Relaxed point defects in GaCrO3 (R-3)

Each is one defect in a periodic cell, named by the atoms that it adds and removes. Nearby atoms may have rearranged, and its site needn't be the most stable one. Unless it was free, the lattice is the bulk crystal's, which may come from another functional.

One O vacancy (Cr16Ga16O47), relaxed in r2SCAN+U:
79
Lattice="4.9782 -8.6226 0 -9.9565 0 0 4.9782 -2.8742 -9.044" pbc="T T T"
Ga 0.011 -8.624 -8.73
Ga 4.987 -8.625 -8.728
Ga -2.486 -4.312 -8.747
Ga 2.494 -4.307 -8.731
O 0.987 -10.071 -7.91
O 5.975 -10.051 -7.911
O 3.244 -8.752 -7.932
O -1.712 -8.746 -7.906
O 0.756 -7.058 -7.923
O 5.733 -7.057 -7.922
O -1.512 -5.743 -7.933
O 3.465 -5.745 -7.921
O -4.209 -4.435 -7.914
O 0.763 -4.436 -7.928
O -1.723 -2.756 -7.928
O 3.264 -2.748 -7.908
Cr -2.486 -7.173 -6.962
Cr 2.489 -7.192 -6.967
Cr 0.013 -2.873 -6.969
Cr -4.943 -2.885 -6.944
Cr 2.501 -10.083 -6.615
Cr 7.488 -10.06 -6.596
Cr 4.983 -5.75 -6.604
Cr -0.01 -5.739 -6.609
O 4.229 -10.178 -5.66
O 6.721 -8.482 -5.65
O -0.972 -7.177 -5.65
O 1.728 -5.88 -5.652
O -3.234 -5.819 -5.658
O -0.783 -4.166 -5.665
O -0.708 -10.205 -5.618
O 1.736 -8.512 -5.65
O 4.006 -7.188 -5.649
O 4.236 -4.177 -5.628
O 1.521 -2.878 -5.65
Ga -2.66 -4.012 -5.127
Ga 0.002 -8.605 -4.837
Ga 4.997 -8.62 -4.843
Ga 2.47 -4.324 -4.844
Ga 2.495 -7.191 -4.209
Ga -2.475 -7.106 -4.204
Ga -0.027 -2.892 -4.211
Ga -5.066 -2.869 -4.139
O -1.517 -8.609 -3.406
O 3.464 -8.617 -3.4
O -4.218 -7.301 -3.41
O 0.765 -7.321 -3.403
O 3.235 -5.616 -3.404
O -4.028 -4.287 -3.428
O 0.96 -4.315 -3.405
O -6.764 -2.993 -3.389
O -1.769 -2.975 -3.445
O -4.218 -1.328 -3.413
O 0.741 -1.314 -3.408
O -1.704 -5.642 -3.344
Cr -4.982 -5.74 -2.451
Cr -0.006 -5.757 -2.436
Cr -7.488 -1.415 -2.447
Cr -2.491 -1.433 -2.442
Cr -2.49 -4.311 -2.152
Cr -0.001 -8.623 -2.085
Cr 4.976 -8.615 -2.09
Cr 2.469 -4.312 -2.075
O -3.249 -8.736 -1.126
O 1.735 -8.743 -1.119
O -0.743 -7.071 -1.107
O 4.225 -7.052 -1.124
O -3.469 -5.739 -1.134
O 1.522 -5.748 -1.109
O -5.742 -4.43 -1.134
O -0.765 -4.435 -1.137
O -3.247 -2.746 -1.14
O 1.718 -2.738 -1.126
O -5.958 -1.44 -1.138
O -0.974 -1.434 -1.127
Ga -2.487 -7.171 -0.336
Ga 2.497 -7.183 -0.311
Ga -4.97 -2.875 -0.328
Ga -0.013 -2.882 -0.325
